Relaxed surfaces of Zn2SeS (P-4m2)

Miller indices refer to the conventional cell with roughly a = 3.9 Å, c = 5.5 Å. A slab's termination, or an adsorbate's site, needn't be the most stable one. Unless it was free, the lattice is the bulk crystal's, which may come from another functional.

A (100) slab (4 S, 4 Se and 8 Zn atoms), relaxed in r2SCAN with the first 8 atoms held:
16
Lattice="3.9086 0 0 0 5.5267 0 0 0 27.62" pbc="T T F"
Se 0 0 10.879
Zn 1.954 1.453 10.879
S 1.954 2.763 12.833
Zn 0 4.074 12.833
Se 0 0 14.787
Zn 1.954 1.453 14.787
S 1.954 2.763 16.741
Zn 0 4.074 16.741
Se 0 5.455 6.779
Zn 1.954 1.066 7.485
Zn 0 4.134 8.821
S 1.954 2.803 8.962
Se 0 0.016 18.702
Zn 1.954 1.475 18.739
Zn 0 3.721 20.25
S 1.954 2.682 20.718

A (112) slab (7 S, 7 Se and 14 Zn atoms), relaxed in r2SCAN:
28
Lattice="5.5275 0 0 0 7.8166 0 0 0 25.7658" pbc="T T F"
Se 0.049 3.949 6.8
S 0.005 7.771 6.967
Zn 4.537 1.921 7.453
Zn 4.402 5.888 7.511
Zn 1.271 3.964 8.907
Zn 1.328 7.755 8.865
Se 2.69 1.966 8.973
S 2.688 5.846 9.014
Se 5.479 0.006 10.924
S 5.469 3.901 10.893
Zn 4.095 5.811 10.915
Zn 4.069 2.002 10.993
Zn 1.303 3.852 12.813
S 2.692 1.953 12.883
Se 2.686 5.861 12.883
Zn 1.303 0.054 12.953
Zn 4.069 1.903 14.773
Se 5.479 3.899 14.842
S 5.469 0.005 14.872
Zn 4.095 5.911 14.851
Se 2.69 1.939 16.793
S 2.688 5.876 16.752
Zn 1.328 3.967 16.901
Zn 1.271 7.758 16.859
Zn 4.537 1.984 18.313
Zn 4.402 5.834 18.255
S 0.005 3.951 18.799
Se 0.049 7.773 18.965

A (110) slab (6 S, 6 Se and 12 Zn atoms), relaxed in r2SCAN:
24
Lattice="5.5267 0 0 0 5.5275 0 0 0 30.5226" pbc="T T F"
Zn 1.364 4.222 8.109
Se 5.363 2.59 8.192
S 2.907 0.134 8.392
Zn 1.437 1.429 9.718
Zn 4.098 4.098 9.718
S 2.756 2.772 11.129
Se 0.013 5.515 11.106
Zn 4.067 1.364 12.484
Zn 1.459 4.154 12.513
Se 5.522 2.752 13.87
S 2.769 5.527 13.889
Zn 1.445 1.375 15.261
Zn 4.081 4.139 15.261
S 2.758 2.763 16.633
Se 0.005 5.516 16.653
Zn 4.068 1.39 18.01
Zn 1.46 4.128 18.039
S 2.771 0.008 19.393
Se 5.513 2.751 19.416
Zn 1.428 1.334 20.804
Zn 4.089 4.193 20.805
S 2.62 2.897 22.13
Se 0.164 5.354 22.331
Zn 4.162 1.458 22.413
